Relaxed structures: Pm-3m Ti3AlN(110) on R-3m BaTiF6(01-12)

3 cells of Ti3AlN(110) on 2 of BaTiF6(01-12), with [1-11] along [2-1-10]; the film is strained by +3.2% and −3.3% in the plane and +0.4% along its normal. The learned potential PET-MAD placed the film on the substrate, for up to three pairs of terminations. DFT then relaxed up to 6 Å on each side of the interface, with the rest of the substrate held and the rest of the film rigid, and the same atoms of each slab alone.

The interface (12 Al, 12 Ba, 72 F, 12 N and 48 Ti atoms), relaxed in r2SCAN+rVV10:
156
Lattice="0 7.3458 0 -9.7385 0 0 0 0 44.8" pbc="T T F"
F -6.639 0.005 7.238
F -1.77 0.005 7.238
F -9.578 1.454 8.334
F -4.708 1.454 8.334
F -9.579 5.893 8.333
F -4.71 5.893 8.333
Ti -5.784 0.001 8.798
Ti -0.915 0.001 8.798
Ba -8.192 3.671 9.148
Ba -3.323 3.671 9.148
F -7.02 1.282 9.545
F -2.151 1.282 9.545
F -7.019 6.064 9.546
F -2.15 6.064 9.546
F -5.822 3.671 10.353
F -0.953 3.671 10.353
F -5.032 0.004 10.572
F -0.163 0.004 10.572
F -8.785 2.392 11.499
F -3.916 2.392 11.499
F -8.787 4.954 11.498
F -3.918 4.954 11.498
Ba -7.541 0 11.98
Ba -2.672 0 11.98
Ti -5.126 3.672 12.127
Ti -0.257 3.672 12.127
F -6.332 2.387 12.697
F -1.462 2.387 12.697
F -6.334 4.955 12.696
F -1.465 4.955 12.696
F -5.195 0 13.508
F -0.326 0 13.508
F -9.245 3.673 13.821
F -4.376 3.673 13.821
F -8.113 1.294 14.609
F -3.244 1.294 14.609
F -8.113 6.052 14.609
F -3.244 6.052 14.609
Ti -9.319 0 15.227
Ti -4.45 0 15.227
Ba -6.885 3.673 15.227
Ba -2.015 3.673 15.227
F -5.656 1.294 15.845
F -0.787 1.294 15.845
F -5.656 6.052 15.845
F -0.787 6.052 15.845
F -9.393 3.673 16.633
F -4.524 3.673 16.633
F -8.574 0 16.946
F -3.704 0 16.946
F -7.441 2.379 17.734
F -2.572 2.379 17.734
F -7.441 4.967 17.734
F -2.572 4.967 17.734
Ba -6.213 0 18.352
Ba -1.343 0 18.352
Ti -8.647 3.673 18.352
Ti -3.778 3.673 18.352
F -4.984 2.379 18.971
F -0.115 2.379 18.971
F -4.984 4.967 18.971
F -0.115 4.967 18.971
F -8.721 0 19.759
F -3.852 0 19.759
F -7.902 3.673 20.071
F -3.033 3.673 20.071
F -6.718 1.29 20.882
F -1.841 1.279 20.858
F -6.773 6.026 20.871
F -1.928 6.032 20.905
Ba -5.542 3.701 21.329
Ti -7.962 0.013 21.457
Ti -3.1 0.025 21.465
Ba -0.666 3.706 21.456
F -4.234 1.46 22.06
F -9.22 6.095 22.145
F -9.105 1.389 22.161
F -4.333 6.128 22.23
F -2.326 0.125 23.214
F -7.199 7.251 23.221
F -6.412 2.808 23.664
F -1.81 4.06 23.68
F -8.717 3.81 23.757
Ba -0.022 0.13 24.423
Ba -4.905 0.474 24.457
F -3.538 2.635 24.869
Ti -7.335 3.895 24.978
F -3.88 5.318 25.42
F -6.282 5.433 25.515
Ti -2.377 3.891 25.584
F -1.48 5.656 25.578
F -0.723 2.677 25.718
F -8.687 5.262 25.835
F -7.316 0.535 25.864
F -2.337 0.588 25.908
F -5.721 3.017 25.932
Ti -2.823 6.322 27.092
Ti -9.274 3.727 27.205
Ti -4.967 4.641 27.151
Ti -6.834 1.977 27.293
Ti -7.71 6.473 27.385
Ti -1.473 1.588 27.457
Al -3.97 1.902 28.579
Ti -2.327 4.108 28.554
N -3.866 5.5 28.614
N -7.145 0.559 28.69
N -0.607 2.983 28.701
Al -0.545 6.595 28.665
Ti -5.356 6.894 28.773
Al -7.127 4.259 28.856
Ti -8.894 1.58 28.97
Ti -2.916 6.703 30.017
Ti -6.363 1.858 30.128
Ti -9.549 4.261 30.129
Ti -1.544 1.919 30.214
Ti -4.705 4.362 30.163
Ti -7.799 6.65 30.222
N -2.275 0.565 31.573
Al -8.751 1.797 31.643
Ti -3.912 1.792 31.568
N -5.501 3.037 31.586
Al -2.258 4.283 31.579
N -8.76 5.46 31.616
Al -5.456 6.703 31.591
Ti -0.574 6.77 31.567
Ti -7.124 4.243 31.695
Ti -6.312 1.774 33.055
Ti -1.45 1.783 33.06
Ti -9.558 4.223 33.055
Ti -4.696 4.232 33.06
Ti -7.942 6.68 33.06
Ti -3.065 6.672 33.055
N -7.126 0.558 34.519
Ti -8.753 1.779 34.464
Al -3.881 1.782 34.52
N -0.634 3.006 34.519
Al -7.127 4.231 34.52
Ti -2.26 4.227 34.464
N -3.88 5.455 34.519
Ti -5.507 6.676 34.464
Al -0.634 6.68 34.52
Ti -6.322 1.72 36.044
Ti -1.445 1.839 36.042
Ti -9.568 4.169 36.044
Ti -4.691 4.287 36.042
Ti -3.076 6.617 36.044
Ti -7.937 6.736 36.042
N -2.252 0.553 37.322
Al -8.752 1.784 37.292
N -5.498 3.002 37.322
Al -2.259 4.233 37.292
N -8.745 5.451 37.322
Al -5.505 6.682 37.292
Ti -3.88 1.78 37.524
Ti -7.127 4.228 37.524
Ti -0.634 6.677 37.524

The strained slab of Pm-3m Ti3AlN(110) alone (12 Al, 12 N and 36 Ti atoms), relaxed in r2SCAN+rVV10:
60
Lattice="0 7.3458 0 -9.7385 0 0 0 0 24" pbc="T T F"
Ti -6.308 1.885 6.949
Ti -9.554 4.333 6.949
Ti -3.062 6.782 6.949
Ti -1.361 1.844 6.955
Ti -4.607 4.292 6.955
Ti -7.853 6.741 6.955
Al -3.834 1.864 8.196
Al -7.08 4.313 8.196
Al -0.588 6.761 8.196
N -7.081 0.64 8.267
N -0.589 3.089 8.267
N -3.835 5.537 8.267
Ti -8.702 1.867 8.404
Ti -2.21 4.316 8.404
Ti -5.456 6.764 8.404
Ti -6.268 1.86 9.736
Ti -1.398 1.872 9.742
Ti -9.514 4.309 9.736
Ti -4.644 4.321 9.742
Ti -7.891 6.769 9.742
Ti -3.021 6.758 9.736
N -2.211 0.638 11.179
Al -8.703 1.863 11.184
Ti -3.834 1.861 11.211
N -5.457 3.087 11.179
Ti -7.081 4.31 11.211
Al -2.211 4.311 11.184
N -8.703 5.535 11.179
Al -5.457 6.76 11.184
Ti -0.588 6.759 11.211
Ti -6.266 1.854 12.641
Ti -1.405 1.862 12.646
Ti -9.512 4.302 12.641
Ti -4.651 4.311 12.646
Ti -7.897 6.76 12.646
Ti -3.02 6.751 12.641
Ti -8.707 1.858 14.049
Ti -2.215 4.307 14.049
Ti -5.461 6.755 14.049
N -7.081 0.637 14.104
Al -3.835 1.862 14.105
N -0.589 3.086 14.104
Al -7.081 4.31 14.105
N -3.835 5.534 14.104
Al -0.589 6.759 14.105
Ti -6.277 1.8 15.63
Ti -1.399 1.918 15.628
Ti -9.523 4.248 15.63
Ti -4.646 4.367 15.628
Ti -3.03 6.697 15.63
Ti -7.892 6.815 15.628
N -2.207 0.633 16.907
Al -8.706 1.864 16.877
N -5.453 3.081 16.907
Al -2.214 4.312 16.877
N -8.699 5.53 16.907
Al -5.46 6.761 16.877
Ti -3.835 1.859 17.109
Ti -7.081 4.308 17.109
Ti -0.589 6.756 17.109

The interface (12 Al, 12 Ba, 72 F, 12 N and 48 Ti atoms), relaxed in r2SCAN+rVV10:
156
Lattice="0 7.3458 0 -9.7385 0 0 0 0 44.8" pbc="T T F"
F -6.639 0.005 6.867
F -1.77 0.005 6.867
F -9.578 1.454 7.962
F -4.708 1.454 7.962
F -9.579 5.893 7.962
F -4.71 5.893 7.962
Ti -5.784 0.001 8.427
Ti -0.915 0.001 8.427
Ba -8.192 3.671 8.777
Ba -3.323 3.671 8.777
F -7.02 1.282 9.173
F -2.151 1.282 9.173
F -7.019 6.064 9.175
F -2.15 6.064 9.175
F -5.822 3.671 9.981
F -0.953 3.671 9.981
F -5.032 0.004 10.2
F -0.163 0.004 10.2
F -8.785 2.392 11.128
F -3.916 2.392 11.128
F -8.787 4.954 11.126
F -3.918 4.954 11.126
Ba -7.541 0 11.609
Ba -2.672 0 11.609
Ti -5.126 3.672 11.756
Ti -0.257 3.672 11.756
F -6.332 2.387 12.326
F -1.462 2.387 12.326
F -6.334 4.955 12.324
F -1.465 4.955 12.324
F -5.195 0 13.136
F -0.326 0 13.136
F -9.245 3.673 13.449
F -4.376 3.673 13.449
F -8.113 1.294 14.237
F -3.244 1.294 14.237
F -8.113 6.052 14.237
F -3.244 6.052 14.237
Ti -9.319 0 14.855
Ti -4.45 0 14.855
Ba -6.885 3.673 14.855
Ba -2.015 3.673 14.855
F -5.656 1.294 15.474
F -0.787 1.294 15.474
F -5.656 6.052 15.474
F -0.787 6.052 15.474
F -9.393 3.673 16.262
F -4.524 3.673 16.262
F -8.574 0 16.575
F -3.704 0 16.575
F -7.441 2.379 17.363
F -2.572 2.379 17.363
F -7.441 4.967 17.363
F -2.572 4.967 17.363
Ba -6.213 0 17.981
Ba -1.343 0 17.981
Ti -8.647 3.673 17.981
Ti -3.778 3.673 17.981
F -4.984 2.379 18.599
F -0.115 2.379 18.599
F -4.984 4.967 18.599
F -0.115 4.967 18.599
F -8.721 0 19.387
F -3.852 0 19.387
F -7.902 3.673 19.7
F -3.033 3.673 19.7
F -1.801 1.269 20.443
F -1.909 5.994 20.387
F -6.687 1.223 20.548
F -6.806 5.994 20.51
Ba -5.572 3.638 21.033
Ti -3.029 7.328 21.04
Ti -7.989 7.325 21.097
Ba -0.686 3.64 21.19
F -9.332 6.1 21.635
F -4.277 6.044 21.683
F -9.029 1.377 21.803
F -4.129 1.375 21.786
F -2.216 7.237 22.705
F -7.293 7.086 22.858
F -8.354 4.205 23.184
F -6.319 2.177 23.526
F -5.629 4.594 23.523
F -1.713 4.571 23.544
F -1.144 2.139 23.846
Ba -4.873 7.259 23.988
Ba -0.042 6.94 24.141
Ti -7.1 3.665 24.425
F -8.405 2.251 25.036
Ti -1.841 3.356 25.102
F -7.012 5.649 25.216
F -2.406 7.008 25.21
F -3.235 2.027 25.404
F -0.234 4.472 25.527
F -5.856 3.288 25.902
F -3.148 4.647 25.851
Ti -9.27 2.962 26.736
Ti -2.552 0.632 26.85
Ti -6.027 5.282 26.942
Ti -3.335 5.163 27.786
Ti -6.667 2.837 27.863
N -8.312 1.663 27.978
N -1.809 6.538 27.996
Al -4.978 0.25 28.098
Ti -0.172 0.445 28.23
N -5.024 4.111 28.171
Al -1.743 2.788 28.267
Al -8.286 5.199 28.285
Ti -7.394 0.404 29.335
Ti -4.25 2.704 29.367
Ti -1.041 5.229 29.374
Ti -9.037 2.866 29.644
Ti -2.634 0.296 29.66
Ti -5.872 5.248 29.676
Ti -5.073 0.428 31.027
Al -0.198 0.476 30.987
N -3.479 1.692 30.973
Al -6.681 2.882 30.972
Ti -1.815 2.874 31.043
N -0.246 4.17 30.976
Al -3.442 5.327 30.984
Ti -8.362 5.392 31.046
N -6.743 6.625 30.963
Ti -7.535 0.513 32.444
Ti -2.666 0.513 32.444
Ti -9.158 2.962 32.444
Ti -4.289 2.962 32.444
Ti -5.912 5.411 32.444
Ti -1.043 5.41 32.444
Al -5.06 0.46 33.893
Ti -0.223 0.465 33.858
N -8.359 1.717 33.902
Ti -6.715 2.913 33.858
Al -1.814 2.908 33.893
N -5.113 4.166 33.902
Al -8.306 5.357 33.893
Ti -3.469 5.362 33.858
N -1.867 6.614 33.902
Ti -7.468 0.377 35.237
Ti -4.222 2.825 35.237
Ti -0.976 5.274 35.237
Ti -2.602 0.349 35.516
Ti -9.094 2.797 35.516
Ti -5.848 5.246 35.516
Al -0.155 0.338 36.677
Al -6.647 2.787 36.677
Al -3.401 5.235 36.677
Ti -5.023 0.391 36.765
Ti -1.776 2.839 36.765
Ti -8.269 5.288 36.765
N -3.429 1.649 36.873
N -0.182 4.097 36.873
N -6.675 6.546 36.873
Ti -7.55 0.538 37.897
Ti -4.304 2.987 37.897
Ti -1.058 5.435 37.897

The strained slab of Pm-3m Ti3AlN(110) alone (12 Al, 12 N and 36 Ti atoms), relaxed in r2SCAN+rVV10:
60
Lattice="0 7.3458 0 -9.7385 0 0 0 0 24" pbc="T T F"
Ti -2.598 0.368 6.522
Ti -9.09 2.817 6.522
Ti -5.844 5.266 6.522
N -8.225 1.474 7.537
N -4.979 3.922 7.537
N -1.733 6.371 7.537
Al -4.937 0.168 7.74
Ti -0.08 0.224 7.695
Al -1.691 2.617 7.74
Ti -6.572 2.672 7.695
Al -8.183 5.065 7.74
Ti -3.326 5.122 7.696
Ti -7.397 0.211 8.92
Ti -4.15 2.66 8.921
Ti -0.904 5.109 8.921
Ti -2.524 0.215 9.203
Ti -9.016 2.664 9.203
Ti -5.771 5.112 9.203
Al -0.13 0.316 10.52
N -3.418 1.582 10.522
Al -6.623 2.764 10.52
N -0.172 4.031 10.522
Al -3.376 5.213 10.52
N -6.664 6.479 10.522
Ti -5.028 0.34 10.574
Ti -1.782 2.788 10.575
Ti -8.274 5.237 10.575
Ti -7.474 0.395 12
Ti -2.604 0.396 12
Ti -9.097 2.845 12
Ti -4.228 2.844 12
Ti -5.851 5.293 12
Ti -0.982 5.293 12
Al -4.999 0.342 13.45
Ti -0.162 0.347 13.414
Ti -6.654 2.796 13.414
Al -1.753 2.791 13.45
Al -8.245 5.239 13.45
Ti -3.408 5.244 13.414
N -8.298 1.6 13.459
N -5.052 4.048 13.459
N -1.806 6.497 13.459
Ti -7.407 0.259 14.793
Ti -4.161 2.708 14.793
Ti -0.915 5.157 14.793
Ti -2.541 0.231 15.072
Ti -9.033 2.68 15.072
Ti -5.787 5.129 15.072
Al -0.094 0.22 16.233
Al -6.586 2.669 16.233
Al -3.34 5.118 16.233
Ti -4.962 0.273 16.321
Ti -1.715 2.722 16.321
Ti -8.208 5.17 16.321
N -3.367 1.531 16.429
N -0.121 3.98 16.429
N -6.614 6.428 16.429
Ti -7.489 0.42 17.453
Ti -4.243 2.869 17.453
Ti -0.997 5.318 17.453

The interface (12 Al, 12 Ba, 72 F, 12 N and 48 Ti atoms), relaxed in r2SCAN+rVV10:
156
Lattice="0 7.3458 0 -9.7385 0 0 0 0 44.8" pbc="T T F"
F -6.639 0.005 6.877
F -1.77 0.005 6.877
F -9.578 1.454 7.973
F -4.708 1.454 7.973
F -9.579 5.893 7.972
F -4.71 5.893 7.972
Ti -5.784 0.001 8.437
Ti -0.915 0.001 8.437
Ba -8.192 3.671 8.787
Ba -3.323 3.671 8.787
F -7.02 1.282 9.183
F -2.151 1.282 9.183
F -7.019 6.064 9.185
F -2.15 6.064 9.185
F -5.822 3.671 9.992
F -0.953 3.671 9.992
F -5.032 0.004 10.211
F -0.163 0.004 10.211
F -8.785 2.392 11.138
F -3.916 2.392 11.138
F -8.787 4.954 11.136
F -3.918 4.954 11.136
Ba -7.541 0 11.619
Ba -2.672 0 11.619
Ti -5.126 3.672 11.766
Ti -0.257 3.672 11.766
F -6.332 2.387 12.336
F -1.462 2.387 12.336
F -6.334 4.955 12.334
F -1.465 4.955 12.334
F -5.195 0 13.147
F -0.326 0 13.147
F -9.245 3.673 13.459
F -4.376 3.673 13.459
F -8.113 1.294 14.248
F -3.244 1.294 14.248
F -8.113 6.052 14.248
F -3.244 6.052 14.248
Ti -9.319 0 14.866
Ti -4.45 0 14.866
Ba -6.885 3.673 14.866
Ba -2.015 3.673 14.866
F -5.656 1.294 15.484
F -0.787 1.294 15.484
F -5.656 6.052 15.484
F -0.787 6.052 15.484
F -9.393 3.673 16.272
F -4.524 3.673 16.272
F -8.574 0 16.585
F -3.704 0 16.585
F -7.441 2.379 17.373
F -2.572 2.379 17.373
F -7.441 4.967 17.373
F -2.572 4.967 17.373
Ba -6.213 0 17.991
Ba -1.343 0 17.991
Ti -8.647 3.673 17.991
Ti -3.778 3.673 17.991
F -4.984 2.379 18.609
F -0.115 2.379 18.609
F -4.984 4.967 18.609
F -0.115 4.967 18.609
F -8.721 0 19.398
F -3.852 0 19.398
F -7.902 3.673 19.71
F -3.033 3.673 19.71
F -6.857 1.364 20.543
F -1.991 1.355 20.534
F -6.696 6.13 20.558
F -1.838 6.126 20.575
Ti -7.996 0.012 21.112
Ti -3.136 0.013 21.106
Ba -5.585 3.683 21.114
Ba -0.657 3.654 21.098
F -9.37 1.161 21.69
F -4.484 1.21 21.71
F -9.036 5.936 21.784
F -4.243 5.986 21.77
F -3.229 3.46 22.433
F -8.118 3.351 22.749
F -2.496 0.15 22.924
F -7.361 0.188 22.941
F -1.381 5.025 23.352
F -6.274 5.054 23.494
F -1.086 2.498 23.679
F -5.975 2.519 23.962
Ba -0.164 7.286 24.041
Ba -4.97 0.049 24.056
Ti -2.525 3.685 24.125
Ti -7.324 3.768 24.383
F -3.693 5.034 24.635
F -3.403 2.226 24.845
F -8.621 5.009 24.819
F -8.071 2.251 25.544
F -1.516 4.051 25.746
F -6.372 4.331 26.071
Ti -8.134 1.705 27.476
Ti -1.591 4.183 27.642
N -6.506 0.534 27.82
Al -6.476 4.202 27.89
Al -9.693 6.615 27.945
Ti -4.823 6.749 27.899
Al -3.265 1.715 27.98
N -9.71 2.927 27.959
N -3.218 5.37 27.957
Ti -0.807 1.656 29.207
Ti -5.751 1.859 29.17
Ti -4.06 4.128 29.236
Ti -8.855 4.179 29.222
Ti -7.321 6.636 29.212
Ti -2.351 6.627 29.234
N -1.613 0.498 30.748
Al -8.116 1.726 30.734
N -4.881 2.936 30.732
Al -1.603 4.146 30.743
N -8.093 5.394 30.724
Al -4.871 6.625 30.716
Ti -3.27 1.685 30.77
Ti -6.472 4.193 30.806
Ti -9.725 6.607 30.767
Ti -5.694 1.718 32.201
Ti -0.804 1.718 32.203
Ti -4.031 4.135 32.209
Ti -8.921 4.171 32.209
Ti -7.322 6.638 32.2
Ti -2.427 6.59 32.198
Ti -8.112 1.711 33.65
Al -3.24 1.715 33.644
Al -6.487 4.163 33.644
Ti -1.619 4.16 33.65
Al -9.733 6.612 33.644
Ti -4.865 6.609 33.65
N -6.487 0.488 33.658
N -9.733 2.937 33.658
N -3.241 5.385 33.658
Ti -5.681 1.713 35.106
Ti -0.8 1.715 35.107
Ti -8.927 4.161 35.106
Ti -4.046 4.164 35.107
Ti -7.293 6.612 35.107
Ti -2.435 6.61 35.106
N -1.618 0.494 36.524
Ti -3.239 1.719 36.532
N -4.864 2.942 36.524
Ti -6.485 4.167 36.532
N -8.11 5.391 36.524
Ti -9.732 6.616 36.532
Al -8.108 1.718 36.646
Al -1.616 4.166 36.646
Al -4.862 6.615 36.646
Ti -0.849 1.667 37.961
Ti -5.624 1.762 37.953
Ti -4.095 4.116 37.961
Ti -8.87 4.211 37.953
Ti -7.341 6.565 37.961
Ti -2.377 6.659 37.953

The strained slab of Pm-3m Ti3AlN(110) alone (12 Al, 12 N and 36 Ti atoms), relaxed in r2SCAN+rVV10:
60
Lattice="0 7.3458 0 -9.7385 0 0 0 0 24" pbc="T T F"
Ti -8.172 1.724 6.864
Ti -1.679 4.173 6.864
Ti -4.926 6.622 6.865
N -6.547 0.499 7.04
N -0.054 2.947 7.04
N -3.301 5.396 7.041
Al -3.302 1.724 7.132
Al -6.548 4.174 7.132
Al -0.056 6.622 7.132
Ti -0.881 1.685 8.373
Ti -5.726 1.765 8.371
Ti -4.126 4.133 8.373
Ti -8.97 4.213 8.371
Ti -7.373 6.582 8.373
Ti -2.478 6.661 8.371
Al -8.172 1.724 9.85
Al -1.68 4.172 9.85
N -1.68 0.5 9.89
Ti -3.304 1.722 9.948
N -4.926 2.948 9.889
Ti -6.549 4.173 9.948
N -8.172 5.397 9.89
Al -4.926 6.621 9.85
Ti -0.057 6.62 9.948
Ti -2.498 6.614 11.349
Ti -5.745 1.719 11.35
Ti -0.863 1.726 11.354
Ti -8.991 4.167 11.35
Ti -4.108 4.173 11.355
Ti -7.356 6.624 11.354
N -6.549 0.501 12.809
Ti -8.173 1.725 12.801
Al -3.302 1.728 12.795
N -0.057 2.95 12.809
Al -6.548 4.177 12.795
Ti -1.681 4.173 12.801
N -3.303 5.399 12.809
Ti -4.927 6.622 12.801
Al -0.056 6.625 12.795
Ti -5.742 1.726 14.257
Ti -0.862 1.728 14.258
Ti -8.988 4.175 14.257
Ti -4.108 4.177 14.258
Ti -7.354 6.626 14.258
Ti -2.496 6.623 14.257
N -1.68 0.507 15.675
Ti -3.301 1.732 15.683
N -4.926 2.956 15.675
Ti -6.547 4.181 15.683
N -8.172 5.404 15.675
Ti -0.055 6.629 15.683
Al -8.169 1.731 15.797
Al -1.677 4.18 15.797
Al -4.923 6.628 15.797
Ti -0.911 1.681 17.112
Ti -5.685 1.775 17.104
Ti -4.157 4.129 17.112
Ti -8.931 4.224 17.104
Ti -7.403 6.578 17.112
Ti -2.439 6.673 17.104
